Relaxed surfaces of GeV4Te8 (F-43m)

Miller indices refer to the conventional cell with roughly a = 11.2 Å. A slab's termination, or an adsorbate's site, needn't be the most stable one. Unless it was free, the lattice is the bulk crystal's, which may come from another functional.

A (100) slab (2 Ge, 16 Te and 8 V atoms, net moment 15 μB), relaxed in r2SCAN:
26
Lattice="7.9199 0 0 0 7.9199 0 0 0 23.2673" pbc="T T F"
Te 2.215 0 7.175
Te 5.705 0 7.175
Te 2.15 3.96 7.368
Te 5.77 3.96 7.368
V 3.96 2.011 7.96
V 3.96 5.909 7.96
Ge 0 0 8.718
V 2.18 3.96 10.034
V 5.74 3.96 10.034
Te 0 2.199 10.333
Te 0 5.721 10.333
Te 3.96 1.976 10.504
Te 3.96 5.944 10.504
Te 1.984 0 12.764
Te 5.936 0 12.764
Te 1.761 3.96 12.934
Te 6.159 3.96 12.934
V 0 1.78 13.233
V 0 6.14 13.233
Ge 3.96 3.96 14.549
V 1.949 0 15.307
V 5.971 0 15.307
Te 0 1.81 15.899
Te 0 6.11 15.899
Te 3.96 1.745 16.092
Te 3.96 6.175 16.092

A (311) slab (4 Ge, 32 Te and 16 V atoms, net moment 23.8 μB), relaxed in r2SCAN with the first 20 atoms held:
52
Lattice="7.9199 0 0 -3.96 13.1337 0 0 0 28.6976" pbc="T T F"
V 0 11.621 12.12
Te 2.197 0.662 12.769
Te 5.723 0.662 12.769
Te 0 7.088 12.921
Te 3.96 7.295 13.139
V -1.716 9.034 13.583
V 1.716 9.034 13.583
V 3.96 2.547 14.034
Ge 0 0 14.175
Te 1.917 4.198 14.557
Te 6.003 4.198 14.557
Te 3.96 10.484 14.643
Te 0 10.784 14.664
V 3.96 5.651 15.497
Te -2.197 7.826 16.146
Te 2.197 7.826 16.146
Te 3.96 1.118 16.299
Te 0 1.325 16.517
V 2.244 3.065 16.96
V 5.676 3.065 16.96
Te 2.114 3.274 7.886
Te 5.806 3.274 7.886
V 0 1.793 7.951
V 0 4.442 9.078
Te -1.679 6.684 9.282
Te 1.679 6.684 9.282
Te 3.96 12.964 9.635
Te 3.96 0.209 9.822
V 1.686 1.891 10.197
V 6.234 1.891 10.197
Ge 3.96 6.053 10.688
V 0 8.33 10.738
Te -1.975 10.1 11.104
Te 1.975 10.1 11.104
Te 3.96 3.387 11.249
Te 0 3.551 11.487
V 3.96 9.714 17.378
Ge 0 7.109 17.538
Te -1.931 11.446 17.713
Te 1.931 11.446 17.713
Te 0 4.525 18.061
Te 3.96 4.807 18.064
V 3.96 12.802 18.85
Te 1.84 1.73 19.479
Te 6.08 1.73 19.479
Te 3.96 8.459 19.757
Te 0 8.427 19.854
V -2.017 10.32 20.002
V 2.017 10.32 20.002
Ge 3.96 0.977 20.919
Te 3.96 11.746 21.29
Te 0 11.398 21.512

A (210) slab (5 Ge, 40 Te and 20 V atoms, net moment 37.8 μB), relaxed in r2SCAN:
65
Lattice="11.2004 0 0 -5.6002 12.5225 0 0 0 28.7465" pbc="T T F"
Te 1.777 9.47 7.304
Te 6.712 9.499 7.389
V 4.206 9.711 8.202
Te -1.598 12.101 8.558
Te 4.221 12.162 8.956
V -4.334 11.619 9.111
Ge 0.029 10.056 9.264
Te 1.567 1.785 9.738
Te -1.542 7.98 9.848
Te 6.878 1.847 9.944
V 6.895 8.582 9.952
Te 4.253 8.036 10.152
V 4.23 1.564 10.462
Te 4.329 4.222 11.002
Te -1.529 4.48 11.037
V 4.34 10.566 11.183
Te -4.145 10.65 11.506
Te 1.502 10.642 11.484
V 6.988 4.005 11.561
Ge -0.01 2.466 11.811
Te 7.265 6.739 12.033
V 6.859 0.768 12.385
Te 1.489 6.849 12.368
V -1.13 6.92 12.519
Te 9.637 0.408 12.62
Te 4.186 0.465 12.753
V 4.302 3.115 13.434
Te -1.506 9.279 13.804
Te 4.017 9.524 13.794
Te 6.982 3.025 13.907
Te 1.515 3.266 13.891
V 1.125 9.058 13.865
Ge 5.77 7.513 14.373
Te -4.219 12.002 14.84
Te -1.506 5.748 14.942
V 1.125 5.969 14.881
Te 1.515 11.76 14.856
Te 4.017 5.503 14.952
V 4.302 11.912 15.313
Te 9.786 2.039 15.994
Te 4.037 2.096 16.126
V -1.13 8.107 16.228
V 1.259 1.736 16.362
Te 1.489 8.177 16.379
Te 7.265 8.288 16.714
Ge 5.59 0.039 16.936
Te 7.055 4.377 17.24
V -4.212 11.022 17.185
Te 1.502 4.385 17.263
V 4.34 4.461 17.563
Te -1.529 10.547 17.709
Te 4.329 10.805 17.744
V 9.83 0.941 18.285
Te 4.253 6.991 18.595
Te 1.278 0.657 18.803
V 6.895 6.445 18.795
Te -1.542 7.047 18.898
Te 7.167 0.719 19.008
Ge 0.029 4.971 19.483
V 6.866 3.408 19.636
Te 4.221 2.865 19.791
Te 9.603 2.926 20.189
V 4.206 5.316 20.544
Te 6.712 5.528 21.357
Te 1.777 5.557 21.443
